Relaxed surfaces of CdMg3S4 (I4/mmm)

Miller indices refer to the conventional cell with roughly a = 5.3 Å, c = 10.4 Å. A slab's termination, or an adsorbate's site, needn't be the most stable one. Unless it was free, the lattice is the bulk crystal's, which may come from another functional.

A (001) slab (3 Cd, 9 Mg and 12 S atoms), relaxed in r2SCAN+rVV10 with the first 8 atoms held:
24
Lattice="5.2551 0 0 0 5.2551 0 0 0 27.6119" pbc="T T F"
Mg 2.628 0 12.53
Mg 0 2.628 12.53
S 2.628 2.628 12.451
S 0 0 12.61
Mg 0 0 15.161
S 2.628 0 15.161
S 0 2.628 15.161
Cd 2.628 2.628 15.161
S 0 0 7.099
S 2.628 2.628 7.267
Mg 2.628 0 7.407
Mg 0 2.628 7.407
Cd 0 0 9.818
S 2.628 0 9.924
S 0 2.628 9.924
Mg 2.628 2.628 9.861
S 0 0 17.717
Mg 2.628 0 17.843
Mg 0 2.628 17.843
S 2.628 2.628 17.854
Mg 2.628 2.628 20.329
Cd 0 0 20.381
S 2.628 0 20.494
S 0 2.628 20.494

A (001) slab (6 Cd, 18 Mg and 24 S atoms), relaxed in r2SCAN+rVV10:
48
Lattice="7.4318 0 0 0 7.4318 0 0 0 30.163" pbc="T T F"
S 0.499 0 6.987
S 3.217 3.716 6.987
Mg 1.858 1.858 7.394
Mg 1.858 5.574 7.394
Mg 7.375 0 9.519
Mg 3.772 3.716 9.519
S 5.574 1.858 9.753
S 5.574 5.574 9.753
S 1.858 1.858 9.852
S 1.858 5.574 9.852
Cd 3.776 0 9.978
Cd 7.371 3.716 9.978
S 7.429 0 12.331
S 3.719 3.716 12.331
Mg 5.574 1.858 12.4
Mg 5.574 5.574 12.4
Mg 1.858 1.858 12.484
Mg 1.858 5.574 12.484
S 3.705 0 12.552
S 0.011 3.716 12.552
Mg 3.738 0 15.081
Cd 7.42 0 15.081
S 1.858 1.858 15.081
S 5.574 1.858 15.081
Cd 3.727 3.716 15.081
Mg 7.41 3.716 15.081
S 1.858 5.574 15.081
S 5.574 5.574 15.081
S 3.705 0 17.611
S 0.011 3.716 17.611
Mg 1.858 1.858 17.679
Mg 1.858 5.574 17.679
S 7.429 0 17.832
Mg 5.574 1.858 17.763
S 3.719 3.716 17.832
Mg 5.574 5.574 17.763
Cd 3.776 0 20.185
Cd 7.371 3.716 20.185
S 1.858 1.858 20.311
S 1.858 5.574 20.311
S 5.574 1.858 20.41
S 5.574 5.574 20.41
Mg 7.375 0 20.644
Mg 3.772 3.716 20.644
Mg 1.858 1.858 22.769
Mg 1.858 5.574 22.769
S 0.499 0 23.176
S 3.217 3.716 23.176

A (001) slab (4 Cd, 12 Mg and 16 S atoms), relaxed in r2SCAN+rVV10 with the first 8 atoms held:
32
Lattice="5.2551 0 0 0 5.2551 0 0 0 32.8729" pbc="T T F"
Mg 0 0 15.161
S 2.628 0 15.161
S 0 2.628 15.161
Cd 2.628 2.628 15.161
S 0 0 17.712
Mg 2.628 0 17.791
Mg 0 2.628 17.791
S 2.628 2.628 17.871
S 0 0 7.09
S 2.628 2.628 7.261
Mg 2.628 0 7.405
Mg 0 2.628 7.405
Cd 0 0 9.803
S 2.628 0 9.923
S 0 2.628 9.923
Mg 2.628 2.628 9.851
S 2.628 2.628 12.44
Mg 2.628 0 12.545
Mg 0 2.628 12.545
S 0 0 12.592
Cd 0 0 20.409
S 2.628 0 20.437
S 0 2.628 20.437
Mg 2.628 2.628 20.426
S 2.628 2.628 22.986
S 0 0 23.116
Mg 2.628 0 23.114
Mg 0 2.628 23.114
Mg 0 0 25.589
Cd 2.628 2.628 25.649
S 2.628 0 25.761
S 0 2.628 25.761
